Relaxed crystal structures

Sr3Al2Sn2 (Immm), relaxed in PBE:
{"group": "Immm", "cell": {"a": 4.51, "b": 4.979, "c": 20.042}, "sites": [["Sr", "2a", 0, 0, 0], ["Sr", "4j", 0.5, 0, 0.1823], ["Al", "4i", 0, 0, 0.4367], ["Sn", "4j", 0.5, 0, 0.3586]]}

NaAlSn2 (C2221), relaxed in PBE:
{"group": "C222_1", "cell": {"a": 6.376, "b": 11.261, "c": 6.298}, "sites": [["Na", "4a", 0.8343, 0, 0], ["Al", "4b", 0, 0.2418, 0.25], ["Sn", "8c", 0.342, 0.1246, 0.0751]]}

LiAlSn (F-43m), relaxed in PBE:
{"group": "F-43m", "cell": {"a": 6.453}, "sites": [["Li", "4b", 0.5, 0.5, 0.5], ["Al", "4a", 0, 0, 0], ["Sn", "4c", 0.25, 0.25, 0.25]]}

K2SrSn4 (Cmcm), relaxed in PBE:
{"group": "Cmcm", "cell": {"a": 6.658, "b": 12.148, "c": 15.89}, "sites": [["K", "8f", 0, 0.6617, 0.9338], ["Sr", "4c", 0, 1.0559, 0.25], ["Sn", "8g", 0.2214, 0.7945, 0.25], ["Sn", "8f", 0, 0.6157, 0.157]]}

Na2SrSn4 (Cmcm), relaxed in PBE:
{"group": "Cmcm", "cell": {"a": 6.019, "b": 12.946, "c": 12.128}, "sites": [["Na", "8f", 0, 0.8139, 0.9944], ["Sr", "4c", 0, 1.0073, 0.25], ["Sn", "8g", 0.2506, 0.7629, 0.25], ["Sn", "8f", 0, 0.5875, 0.1241]]}

NaAlSn5 (P1), relaxed in PBE:
{"group": "P1", "cell": {"a": 6.514, "b": 6.521, "c": 6.225, "alpha": 89.85, "beta": 89.47, "gamma": 119.11}, "sites": [["Na", "1a", 0.85, 0, 0], ["Al", "1a", 0.1779, 0.3914, 0.3372], ["Sn", "1a", 0.4523, 0.6743, 0.6524], ["Sn", "1a", 0.1723, 0.6771, 1.016], ["Sn", "1a", 0.7023, 0.4468, 0.8315], ["Sn", "1a", 0.3989, 0.156, 0.1784], ["Sn", "1a", 0.7249, 0.1527, 0.4933]]}

Sn (P6122), relaxed in PBE:
{"group": "P6_122", "cell": {"a": 6.626, "c": 6.249}, "sites": [["Sn", "6b", 0.2332, 0.4664, 0.25]]}

Sr3Al2Bi4 (C2/c), relaxed in PBE:
{"group": "C2/c", "cell": {"a": 14.891, "b": 11.588, "c": 7.402, "beta": 88.37}, "sites": [["Sr", "8f", 0.1249, 0.1242, 0.5225], ["Sr", "4e", 0, 0.3994, 0.25], ["Al", "8f", 0.2937, 0.1229, 0.079], ["Bi", "8f", 0.1109, 0.1725, 0.0221], ["Bi", "8f", 0.3462, 0.0887, 0.431]]}

NaAlSn2 (I-42d), relaxed in PBE:
{"group": "I-42d", "cell": {"a": 6.33, "c": 22.616}, "sites": [["Na", "8d", 0.8342, 0.25, 0.125], ["Al", "4a", 0, 0, 0], ["Al", "4b", 0, 0, 0.5], ["Sn", "16e", 0.3385, 0.327, 0.1871]]}

NaAlSn2 (P212121), relaxed in PBE:
{"group": "P2_12_12_1", "cell": {"a": 6.531, "b": 11.069, "c": 6.222}, "sites": [["Na", "4a", 0.3023, 0.0947, 0.6991], ["Al", "4a", 0.5974, 0.1176, 0.1033], ["Sn", "4a", 0.6255, 0.8882, 0.9302], ["Sn", "4a", 0.2342, 0.2291, 0.2207]]}

KAlSn5 (Cmc21), relaxed in PBE:
{"group": "Cmc2_1", "cell": {"a": 4.687, "b": 12.834, "c": 15.226}, "sites": [["K", "4a", 0, 0.2911, 0.25], ["Al", "4a", 0, 0.5661, 0.3476], ["Sn", "4a", 0, 0.5701, 0.166], ["Sn", "4a", 0, 0.2459, 0.5524], ["Sn", "4a", 0, 0.2467, 0.9403], ["Sn", "4a", 0, 0.023, 0.5855], ["Sn", "4a", 0, 0.0253, 0.8991]]}

Sn (Cmcm), relaxed in PBE:
{"group": "Cmcm", "cell": {"a": 4.7, "b": 13.053, "c": 15.528}, "sites": [["Sn", "8f", 0, 0.244, 0.5548], ["Sn", "8f", 0, 0.5705, 0.3425], ["Sn", "8f", 0, 0.0288, 0.5905]]}
